Relaxed structures: Fd-3m LiGa(100) on I41/a HfGeO4(001)

5 cells of LiGa(100) on 4 of HfGeO4(001), with [01-3] along [100]; the film is strained by −0.2% and −0.2% in the plane and +0.3% along its normal. The learned potential PET-MAD placed the film on the substrate, for up to three pairs of terminations. DFT then relaxed up to 6 Å on each side of the interface, with the rest of the substrate held and the rest of the film rigid, and the same atoms of each slab alone.

The interface (40 Ga, 28 Ge, 28 Hf, 40 Li and 112 O atoms), relaxed in r2SCAN+rVV10:
248
Lattice="9.6912 0 0 0 9.6912 0 0 0 44.8" pbc="T T F"
O 1.048 1.24 6.992
O 5.894 1.24 6.992
O 3.796 3.604 6.993
O 8.641 3.604 6.993
O 1.048 6.085 6.992
O 5.894 6.085 6.992
O 3.796 8.45 6.993
O 8.641 8.45 6.993
Ge 0 4.843 7.712
Ge 4.846 4.843 7.712
Ge 0 9.689 7.712
Ge 4.846 9.689 7.712
Hf 2.422 2.421 7.968
Hf 7.268 2.421 7.968
Hf 2.422 7.267 7.968
Hf 7.268 7.267 7.968
O 3.603 0.878 8.662
O 8.449 0.878 8.662
O 1.244 3.966 8.661
O 6.09 3.966 8.661
O 3.603 5.724 8.662
O 8.449 5.724 8.662
O 1.244 8.812 8.661
O 6.09 8.812 8.661
O 1.32 1.579 9.684
O 6.166 1.579 9.684
O 3.525 3.266 9.684
O 8.37 3.266 9.684
O 1.32 6.425 9.684
O 6.166 6.425 9.684
O 3.525 8.111 9.684
O 8.37 8.111 9.684
Ge 0 2.422 10.5
Ge 4.846 2.422 10.5
Hf 2.423 4.844 10.496
Hf 7.269 4.844 10.496
Ge 0 7.268 10.5
Ge 4.846 7.268 10.5
Hf 2.423 9.69 10.496
Hf 7.269 9.69 10.496
O 4.005 1.115 11.351
O 8.85 1.115 11.351
O 0.842 3.731 11.351
O 5.688 3.731 11.351
O 4.005 5.961 11.351
O 8.85 5.961 11.351
O 0.842 8.576 11.351
O 5.688 8.576 11.351
O 1.584 1.122 12.265
O 6.43 1.122 12.265
O 3.261 3.724 12.265
O 8.107 3.724 12.265
O 1.584 5.968 12.265
O 6.43 5.968 12.265
O 3.261 8.569 12.265
O 8.107 8.569 12.265
Hf 0 0 13.128
Hf 4.846 0 13.128
Ge 2.423 2.423 13.128
Ge 7.268 2.423 13.128
Hf 0 4.846 13.128
Hf 4.846 4.846 13.128
Ge 2.423 7.268 13.128
Ge 7.268 7.268 13.128
O 3.724 1.584 13.992
O 8.569 1.584 13.992
O 1.122 3.261 13.992
O 5.968 3.261 13.992
O 3.724 6.43 13.992
O 8.569 6.43 13.992
O 1.122 8.107 13.992
O 5.968 8.107 13.992
O 1.122 0.839 14.878
O 5.968 0.839 14.878
O 3.724 4.007 14.878
O 8.569 4.007 14.878
O 1.122 5.684 14.878
O 5.968 5.684 14.878
O 3.724 8.853 14.878
O 8.569 8.853 14.878
Ge 2.423 0 15.742
Ge 7.268 0 15.742
Hf 0 2.423 15.742
Hf 4.846 2.423 15.742
Ge 2.423 4.846 15.742
Ge 7.268 4.846 15.742
Hf 0 7.268 15.742
Hf 4.846 7.268 15.742
O 3.261 1.301 16.605
O 8.107 1.301 16.605
O 1.584 3.545 16.605
O 6.43 3.545 16.605
O 3.261 6.147 16.605
O 8.107 6.147 16.605
O 1.584 8.39 16.605
O 6.43 8.39 16.605
O 0.839 1.301 17.491
O 5.684 1.301 17.491
O 4.007 3.545 17.491
O 8.853 3.545 17.491
O 0.839 6.147 17.491
O 5.684 6.147 17.491
O 4.007 8.39 17.491
O 8.853 8.39 17.491
Ge 0 0 18.355
Ge 4.846 0 18.355
Hf 2.423 2.423 18.355
Hf 7.268 2.423 18.355
Ge 0 4.846 18.355
Ge 4.846 4.846 18.355
Hf 2.423 7.268 18.355
Hf 7.268 7.268 18.355
O 8.405 0.845 19.237
O 3.571 0.857 19.234
O 1.302 4 19.191
O 6.13 3.993 19.213
O 3.542 5.674 19.21
O 8.38 5.681 19.202
O 1.311 8.86 19.203
O 6.157 8.875 19.222
O 1.268 1.563 20.108
O 3.511 3.246 20.133
O 8.35 3.259 20.126
O 1.284 6.408 20.073
O 6.136 6.454 20.125
O 3.568 8.14 20.102
O 8.395 8.118 20.114
O 6.18 1.589 20.244
Hf 2.45 0.021 20.971
Ge 9.637 2.378 20.952
Ge 4.847 2.473 21.009
Hf 2.406 4.845 20.952
Hf 7.22 4.833 21.002
Ge 9.683 7.23 20.951
Ge 4.868 7.335 20.991
Hf 7.289 9.649 21.009
O 0.773 3.729 21.732
O 5.575 3.859 21.792
O 8.808 5.951 21.782
O 3.912 6.085 21.799
O 0.903 8.494 21.777
O 8.785 1.135 21.892
O 4.022 1.2 21.908
O 5.67 8.669 21.858
O 1.569 1.094 22.693
O 1.488 5.995 22.709
O 6.337 6.125 22.744
O 3.139 3.832 22.818
O 8.166 8.468 22.787
O 3.25 8.621 22.774
O 7.945 3.81 22.86
O 6.434 1.221 23.402
Hf 9.662 4.786 23.444
Ge 2.324 7.318 23.547
Hf 0.035 9.621 23.492
Ge 2.347 2.437 23.59
Hf 4.734 5.096 23.554
Hf 4.784 0.072 23.666
Ge 7.287 7.208 23.783
Ge 7.09 2.799 24.217
O 0.838 3.081 24.26
O 5.442 3.497 24.422
O 8.587 6.206 24.47
O 3.545 6.494 24.481
O 1.107 8.171 24.5
O 6.245 8.435 24.545
O 3.501 1.533 24.567
Li 7.226 0.349 25.096
O 9.061 0.514 25.209
Li 9.633 2.269 25.633
Li 4.443 2.745 25.788
Li 5.921 8.059 26.249
Li 8.651 5.493 26.27
Li 3.309 6.9 26.295
Ga 5.965 5.527 26.435
Ga 1.73 4.608 26.526
Ga 0.542 7.579 26.55
Ga 3.984 9.678 26.624
Ga 7.307 3.201 26.904
Li 8.972 0.3 27.171
Li 2.628 2.261 27.847
Ga 5.735 1.397 27.864
Ga 3.825 5.026 28.044
Ga 7.771 7.137 28.023
Ga 1.951 9.107 28.004
Ga 9.684 3.397 28.066
Li 0.954 6.078 28.418
Li 5.139 7.328 28.597
Li 6.392 4.864 28.771
Li 7.711 2.25 29.438
Ga 6.837 9.187 29.379
Li 3.941 0.305 29.453
Ga 0.821 1.308 29.537
Ga 4.688 3.123 29.59
Ga 2.844 7.203 29.649
Li 9.613 8.247 29.578
Li 1.944 4.162 29.701
Ga 8.706 5.214 29.706
Li 4.059 5.3 30.957
Li 7.48 7.133 30.955
Li 5.798 1.286 31.114
Li 1.888 9.153 31.143
Ga 8.645 0.392 31.166
Ga 2.841 2.215 31.175
Li 9.623 3.222 31.153
Ga 6.716 4.215 31.22
Ga 0.934 6.185 31.212
Ga 4.82 8.115 31.167
Ga 3.825 0.359 32.724
Li 0.916 1.327 32.742
Ga 7.701 2.297 32.724
Li 4.792 3.265 32.742
Ga 1.887 4.235 32.724
Li 8.669 5.203 32.742
Ga 5.763 6.174 32.724
Li 2.854 7.142 32.742
Ga 9.639 8.112 32.724
Li 6.73 9.08 32.742
Li 8.669 0.359 34.307
Ga 5.764 1.329 34.277
Li 2.854 2.297 34.307
Ga 9.64 3.268 34.277
Li 6.731 4.236 34.307
Ga 3.825 5.206 34.277
Li 0.916 6.174 34.307
Ga 7.702 7.144 34.277
Li 4.792 8.112 34.307
Ga 1.887 9.082 34.277
Li 3.825 0.357 35.853
Ga 0.919 1.33 35.899
Li 7.701 2.296 35.853
Ga 4.796 3.268 35.899
Li 1.886 4.234 35.853
Ga 8.672 5.206 35.899
Li 5.763 6.172 35.853
Ga 2.857 7.144 35.899
Li 9.639 8.11 35.853
Ga 6.734 9.083 35.899
Ga 8.671 0.359 37.403
Ga 2.857 2.297 37.403
Ga 6.733 4.235 37.403
Ga 0.918 6.173 37.403
Ga 4.795 8.112 37.403
Li 5.76 1.329 37.823
Li 9.636 3.267 37.823
Li 3.822 5.205 37.823
Li 7.698 7.143 37.823
Li 1.884 9.082 37.823

The strained slab of Fd-3m LiGa(100) alone (40 Ga and 40 Li atoms), relaxed in r2SCAN+rVV10:
80
Lattice="9.6912 0 0 0 9.6912 0 0 0 25.6" pbc="T T F"
Li 6.142 0.956 6.611
Li 7.148 7.653 6.673
Li 1.108 1.456 7.156
Li 2.532 7.083 7.168
Li 4.454 3.307 7.373
Li 8.885 5.239 7.353
Ga 3.763 0.382 7.57
Ga 9.572 8.143 7.567
Ga 1.826 4.263 7.668
Ga 7.234 3.05 8.104
Ga 6.129 5.439 8.198
Li 8.337 0.539 8.775
Li 4.978 7.988 8.816
Ga 1.821 9.113 9.019
Ga 5.604 1.347 9.207
Ga 9.609 3.29 9.16
Ga 3.719 5.248 9.175
Ga 7.732 7.188 9.222
Li 2.796 2.283 9.262
Li 0.841 6.249 9.267
Li 3.739 0.231 10.614
Li 9.597 8.313 10.612
Ga 0.788 1.312 10.679
Li 7.585 2.391 10.71
Ga 4.816 3.363 10.682
Li 1.812 4.264 10.72
Ga 8.513 5.162 10.684
Ga 2.846 7.226 10.691
Ga 6.665 9.116 10.728
Li 5.734 6.16 10.752
Li 5.648 1.363 12.24
Li 7.688 7.179 12.24
Ga 8.588 0.399 12.292
Ga 2.791 2.303 12.255
Li 9.566 3.298 12.257
Ga 6.663 4.262 12.342
Li 3.755 5.225 12.259
Ga 0.843 6.235 12.256
Ga 4.736 8.144 12.297
Li 1.819 9.118 12.263
Ga 3.757 0.391 13.836
Ga 7.633 2.329 13.836
Ga 1.819 4.268 13.836
Ga 5.695 6.206 13.836
Ga 9.572 8.144 13.836
Li 0.848 1.359 13.854
Li 4.724 3.297 13.854
Li 8.601 5.236 13.854
Li 2.786 7.174 13.854
Li 6.663 9.112 13.854
Li 8.601 0.391 15.419
Ga 5.696 1.362 15.389
Li 2.787 2.33 15.419
Ga 9.572 3.3 15.389
Li 6.663 4.268 15.419
Ga 3.758 5.238 15.389
Li 0.848 6.206 15.419
Ga 7.634 7.176 15.389
Li 4.725 8.144 15.419
Ga 1.819 9.115 15.389
Li 3.757 0.39 16.965
Ga 0.852 1.362 17.011
Li 7.633 2.328 16.965
Ga 4.728 3.3 17.011
Li 1.819 4.266 16.965
Ga 8.604 5.238 17.011
Li 5.695 6.204 16.965
Ga 2.79 7.177 17.011
Li 9.572 8.143 16.965
Ga 6.666 9.115 17.011
Ga 8.604 0.391 18.515
Ga 2.789 2.329 18.515
Ga 6.665 4.267 18.515
Ga 0.851 6.206 18.515
Ga 4.727 8.144 18.515
Li 5.692 1.361 18.935
Li 9.569 3.299 18.935
Li 3.754 5.237 18.935
Li 7.631 7.176 18.935
Li 1.816 9.114 18.935
